Relaxed structures from a DFT study of CH3CN adsorbed on Al/Ni-terminated NiAl(110)

They can include metastable forms and reference structures, such as a clean host or a free molecule. Learned potentials proposed many of the starting structures, and made any amorphous part.

A slab (Al32C2H3NNi32), relaxed in rev-vdW-DF2 with the first 32 atoms held:
70
Lattice="9.9787 0 0 -3.3262 9.408 0 0 0 25" pbc="T T F"
Ni 0 0 6
Al 2.495 0 6
Ni 4.989 0 6
Al 7.484 0 6
Al -0.832 2.352 6
Ni 1.663 2.352 6
Al 4.158 2.352 6
Ni 6.652 2.352 6
Ni -1.663 4.704 6
Al 0.832 4.704 6
Ni 3.326 4.704 6
Al 5.821 4.704 6
Al -2.495 7.056 6
Ni 0 7.056 6
Al 2.495 7.056 6
Ni 4.989 7.056 6
Al 0.832 1.176 8.037
Ni 3.326 1.176 8.037
Al 5.821 1.176 8.037
Ni 8.316 1.176 8.037
Ni 0 3.528 8.037
Al 2.495 3.528 8.037
Ni 4.989 3.528 8.037
Al 7.484 3.528 8.037
Al -0.832 5.88 8.037
Ni 1.663 5.88 8.037
Al 4.158 5.88 8.037
Ni 6.653 5.88 8.037
Ni -1.663 8.232 8.037
Al 0.832 8.232 8.037
Ni 3.326 8.232 8.037
Al 5.821 8.232 8.037
Ni 4.98 0.008 10.013
Al 7.468 0.011 10.042
Ni 1.649 2.365 10.022
Ni 6.641 2.358 10.012
Al 9.135 2.351 10.03
Al 0.832 4.703 10.043
Ni 3.309 4.712 10.022
Al 2.492 7.068 10.03
Al 2.484 0.002 10.081
Al 4.147 2.359 10.053
Ni -1.666 4.736 10.071
Al 5.815 4.713 10.079
Ni -0.03 7.047 10.069
Ni 5.009 7.072 10.061
Al 7.48 7.06 10.085
Ni 6.644 9.384 10.062
Ni 3.337 1.21 11.989
Ni 8.296 1.2 11.957
Ni -0.011 3.483 11.953
Ni 4.96 3.506 11.989
Ni 1.701 5.905 11.953
Ni 3.297 8.242 11.957
Al 0.829 1.216 12.145
Al 7.46 3.498 12.134
Ni 6.56 5.824 12.105
Al 4.12 5.869 12.144
Ni -1.643 8.338 12.108
Al 0.851 8.265 12.134
Al 5.811 1.183 12.164
Al 2.484 3.535 12.176
Al -0.68 5.773 12.178
Al 5.729 8.297 12.151
N -1.936 6.662 13.179
C 7.001 7.386 13.551
C 6.691 7.588 15.016
H 5.785 8.193 15.159
H 6.547 6.608 15.499
H -2.439 8.094 15.504

A slab (Al32C2H3NNi32), relaxed in rev-vdW-DF2 with the first 32 atoms held:
70
Lattice="9.9787 0 0 -3.3262 9.408 0 0 0 25" pbc="T T F"
Ni 0 0 6
Al 2.495 0 6
Ni 4.989 0 6
Al 7.484 0 6
Al -0.832 2.352 6
Ni 1.663 2.352 6
Al 4.158 2.352 6
Ni 6.652 2.352 6
Ni -1.663 4.704 6
Al 0.832 4.704 6
Ni 3.326 4.704 6
Al 5.821 4.704 6
Al -2.495 7.056 6
Ni 0 7.056 6
Al 2.495 7.056 6
Ni 4.989 7.056 6
Al 0.832 1.176 8.037
Ni 3.326 1.176 8.037
Al 5.821 1.176 8.037
Ni 8.316 1.176 8.037
Ni 0 3.528 8.037
Al 2.495 3.528 8.037
Ni 4.989 3.528 8.037
Al 7.484 3.528 8.037
Al -0.832 5.88 8.037
Ni 1.663 5.88 8.037
Al 4.158 5.88 8.037
Ni 6.653 5.88 8.037
Ni -1.663 8.232 8.037
Al 0.832 8.232 8.037
Ni 3.326 8.232 8.037
Al 5.821 8.232 8.037
Ni 4.991 -0.001 10.027
Ni 6.65 2.351 10.023
Ni -1.663 4.707 10.022
Al 0.838 4.708 10.047
Ni 3.329 4.706 10.025
Ni 0.001 7.054 10.027
Ni 4.99 7.055 10.027
Al 4.156 9.401 10.048
Ni 0.009 0.013 10.058
Ni 1.652 2.338 10.061
Al 4.159 2.356 10.051
Al 9.144 2.354 10.061
Al 5.823 4.703 10.057
Al 2.495 7.056 10.06
Al 7.481 7.054 10.052
Al -0.827 9.405 10.058
Ni 3.338 1.177 11.965
Ni 8.301 1.161 11.959
Ni 0.009 3.548 11.957
Ni 4.996 3.528 11.982
Ni 1.664 5.88 11.984
Ni 6.655 5.876 11.982
Ni -1.66 8.22 11.966
Ni 3.327 8.231 11.984
Al 2.508 3.535 12.141
Al 7.492 3.523 12.148
Al 5.819 8.22 12.148
Al 5.822 1.176 12.154
Al -0.83 5.878 12.154
Al 4.16 5.879 12.154
Al 0.83 8.233 12.16
Al 0.845 1.162 12.294
N 0.634 1.385 14.283
C 0.332 1.724 15.351
H -0.978 2.938 16.409
C -0.142 2.247 16.608
H 0.661 2.794 17.121
H -0.496 1.433 17.256
